Relaxed crystal structures

HgAl2SiSe4S2 (P-4), relaxed in r2SCAN+rVV10:
{"group": "P-4", "cell": {"a": 5.252, "c": 17.581}, "sites": [["Al", "1a", 0, 0, 0], ["Al", "1c", 0.5, 0.5, 0], ["Hg", "2g", 0, 0.5, 0.176], ["Si", "2e", 0, 0, 0.3513], ["Al", "2f", 0.5, 0.5, 0.352], ["Se", "4h", 0.2807, 0.2199, 0.0841], ["Se", "4h", 0.7289, 0.2114, 0.2669], ["S", "4h", 0.231, 0.2403, 0.42]]}

HgGa2Se2S2 (P-4m2), relaxed in r2SCAN+rVV10:
{"group": "P-4m2", "cell": {"a": 3.825, "c": 11.708}, "sites": [["Hg", "1a", 0, 0, 0], ["Ga", "2f", 0.5, 0.5, 0.2911], ["Se", "2g", 0, 0.5, 0.154], ["S", "2g", 0, 0.5, 0.6092]]}

HgAl2SnSe2S4 (P-4), relaxed in r2SCAN+rVV10:
{"group": "P-4", "cell": {"a": 5.321, "c": 17.309}, "sites": [["Al", "1a", 0, 0, 0], ["Al", "1c", 0.5, 0.5, 0], ["Hg", "2g", 0, 0.5, 0.1631], ["Sn", "2e", 0, 0, 0.3465], ["Al", "2f", 0.5, 0.5, 0.3443], ["S", "4h", 0.272, 0.2279, 0.0743], ["Se", "4h", 0.7062, 0.2278, 0.2509], ["S", "4h", 0.2591, 0.2679, 0.423]]}

HgAl2SnS6 (P-4), relaxed in r2SCAN+rVV10:
{"group": "P-4", "cell": {"a": 5.227, "c": 17.145}, "sites": [["Al", "1a", 0, 0, 0], ["Al", "1c", 0.5, 0.5, 0], ["Hg", "2g", 0, 0.5, 0.1662], ["Sn", "2e", 0, 0, 0.3436], ["Al", "2f", 0.5, 0.5, 0.3385], ["S", "4h", 0.2741, 0.2257, 0.0766], ["S", "4h", 0.7142, 0.2339, 0.2536], ["S", "4h", 0.2621, 0.2689, 0.4206]]}

HgIn2SiSe4S2 (P-4), relaxed in r2SCAN+rVV10:
{"group": "P-4", "cell": {"a": 5.477, "c": 17.724}, "sites": [["In", "1a", 0, 0, 0], ["In", "1c", 0.5, 0.5, 0], ["Hg", "2g", 0, 0.5, 0.1773], ["Si", "2e", 0, 0, 0.3483], ["In", "2f", 0.5, 0.5, 0.3506], ["Se", "4h", 0.2864, 0.2154, 0.0947], ["Se", "4h", 0.7422, 0.1957, 0.2621], ["S", "4h", 0.211, 0.225, 0.42]]}

Y2HgSe2S2 (P-3m1), relaxed in r2SCAN+rVV10:
{"group": "P-3m1", "cell": {"a": 4.43, "c": 11.792}, "sites": [["Hg", "1a", 0, 0, 0], ["Se", "2c", 0, 0, 0.2058], ["Y", "2d", "1/3", "2/3", 0.3461], ["S", "2d", "1/3", "2/3", 0.5852]]}

HgSc2Se2S2 (P-3m1), relaxed in r2SCAN+rVV10:
{"group": "P-3m1", "cell": {"a": 3.883, "c": 13.494}, "sites": [["Hg", "1a", 0, 0, 0], ["Se", "2c", 0, 0, 0.1804], ["Sc", "2d", "1/3", "2/3", 0.3023], ["S", "2d", "1/3", "2/3", 0.6148]]}

Hg2Zn5Al2Se6S4 (P-4m2), relaxed in r2SCAN+rVV10:
{"group": "P-4m2", "cell": {"a": 3.916, "c": 28.576}, "sites": [["Zn", "1a", 0, 0, 0], ["Se", "2g", 0, 0.5, 0.0503], ["Zn", "2f", 0.5, 0.5, 0.1007], ["S", "2g", 0, 0.5, 0.854], ["Zn", "2e", 0, 0, 0.1913], ["Se", "2g", 0, 0.5, 0.2412], ["Hg", "2f", 0.5, 0.5, 0.3027], ["Se", "2g", 0, 0.5, 0.6359], ["Al", "2e", 0, 0, 0.4178], ["S", "2g", 0, 0.5, 0.4549]]}

Mg8Hg3Al2Se12S2 (P-4m2), relaxed in r2SCAN+rVV10:
{"group": "P-4m2", "cell": {"a": 4.109, "c": 41.328}, "sites": [["Hg", "1a", 0, 0, 0], ["Se", "2g", 0, 0.5, 0.0403], ["Mg", "2f", 0.5, 0.5, 0.0766], ["Se", "2g", 0, 0.5, 0.8866], ["Mg", "2e", 0, 0, 0.1503], ["Se", "2g", 0, 0.5, 0.1871], ["Mg", "2f", 0.5, 0.5, 0.2239], ["Se", "2g", 0, 0.5, 0.7398], ["Hg", "2e", 0, 0, 0.3005], ["Se", "2g", 0, 0.5, 0.3408], ["Mg", "2f", 0.5, 0.5, 0.3771], ["Se", "2g", 0, 0.5, 0.5864], ["Al", "2e", 0, 0, 0.4493], ["S", "2g", 0, 0.5, 0.4722]]}

MgHgSe2 (R-3m), relaxed in r2SCAN+rVV10:
{"group": "R-3m", "cell": {"a": 4.119, "c": 22.532}, "sites": [["Hg", "3a", 0, 0, 0], ["Mg", "3b", 0, 0, 0.5], ["Se", "6c", 0, 0, 0.1081]]}

Lu2HgSe2S2 (R-3m), relaxed in r2SCAN+rVV10:
{"group": "R-3m", "cell": {"a": 4.017, "c": 41.075}, "sites": [["Hg", "3a", 0, 0, 0], ["Se", "6c", 0, 0, 0.0592], ["Lu", "6c", 0, 0, 0.4341], ["S", "6c", 0, 0, 0.2045]]}

Lu2HgSe2S2 (C2/m), relaxed in r2SCAN+rVV10:
{"group": "C2/m", "cell": {"a": 7.063, "b": 3.954, "c": 12.79, "beta": 93.56}, "sites": [["Hg", "2a", 0, 0, 0], ["Se", "4i", 0.7879, 0, 0.1478], ["Lu", "4i", 0.4596, 0, 0.2887], ["S", "4i", 0.1466, 0, 0.378]]}
